Relaxed point defects in Ca8As4MgCd3Te6 (P3m1)

Each is one defect in a periodic cell, named by the atoms that it adds and removes. Nearby atoms may have rearranged, and its site needn't be the most stable one. Unless it was free, the lattice is the bulk crystal's, which may come from another functional.

One Te vacancy (As16Ca32Cd12Mg4Te23), relaxed in r2SCAN+rVV10:
87
Lattice="-8.8608 0 0 4.4304 -7.6737 0 0 0 36.3318" pbc="T T T"
As -4.43 -5.116 1.693
As 0 -5.116 1.693
As -6.646 -1.279 1.693
As -2.215 -1.279 1.694
Mg -2.215 -6.395 2.562
Mg 2.215 -6.394 2.564
Mg -4.431 -2.558 2.564
Mg 0 -2.558 2.564
Cd -4.431 -5.116 4.45
Cd 0 -5.116 4.45
Cd -6.646 -1.279 4.45
Cd -2.215 -1.279 4.45
As -2.215 -6.395 5.323
As 2.215 -6.395 5.324
As -4.43 -2.558 5.324
As 0 -2.558 5.324
Ca -2.215 -3.837 7.028
Ca 2.215 -3.837 7.028
Ca -4.43 0 7.028
Ca 0 0 7.028
Te -4.43 -5.116 8.891
Te 0 -5.116 8.891
Te -6.646 -1.279 8.891
Te -2.215 -1.279 8.891
Ca -2.215 -6.395 10.738
Ca 2.215 -6.394 10.738
Ca -4.431 -2.558 10.738
Ca 0 -2.558 10.738
Te -2.215 -3.837 12.6
Te 2.215 -3.837 12.601
Te -4.431 0 12.6
Te 0 0 12.6
Ca -4.43 -5.116 14.448
Ca -0.001 -5.116 14.448
Ca -6.646 -1.278 14.448
Ca -2.215 -1.279 14.446
Te -2.215 -6.395 16.313
Te 2.215 -6.396 16.309
Te -4.429 -2.557 16.309
Te -0.001 -2.557 16.309
Ca -2.215 -3.834 18.159
Ca 2.215 -3.837 18.152
Ca -4.428 -0.002 18.159
Ca -0.003 -0.002 18.159
Te -4.433 -5.114 20.016
Te 0.003 -5.114 20.016
Te -6.646 -1.282 20.016
Te -2.215 -1.279 20.03
Ca -2.215 -6.395 21.851
Ca 2.215 -6.385 21.872
Ca -4.439 -2.563 21.872
Ca 0.009 -2.563 21.872
Te -4.42 -7.668 23.723
Te -0.011 -7.668 23.723
Te -2.215 -3.849 23.723
Te 2.215 -3.837 23.752
Ca -4.403 -5.132 25.585
Ca -0.028 -5.132 25.585
Ca -2.215 -1.279 25.551
Ca -6.646 -1.247 25.585
Te 2.215 -6.397 27.39
Te -4.429 -2.557 27.39
Te -0.002 -2.557 27.39
Ca -4.396 -7.654 29.219
Ca -0.034 -7.654 29.219
Ca -2.215 -3.876 29.219
Ca 2.215 -3.837 29.245
As -4.426 -5.119 30.882
As -0.005 -5.119 30.882
As -6.646 -1.273 30.882
As -2.215 -1.279 30.86
Cd -2.215 -6.395 31.816
Cd 2.215 -6.405 31.796
Cd -4.422 -2.553 31.796
Cd -0.008 -2.553 31.796
Cd -4.433 -5.115 33.719
Cd 0.002 -5.115 33.719
Cd -6.646 -1.281 33.719
Cd -2.215 -1.279 33.7
As -2.215 -6.395 34.629
As 2.215 -6.397 34.622
As -4.428 -2.557 34.622
As -0.002 -2.557 34.622
Ca -2.215 -3.835 36.3
Ca 2.215 -3.837 36.3
Ca -4.428 -0.001 36.3
Ca -0.002 -0.001 36.3
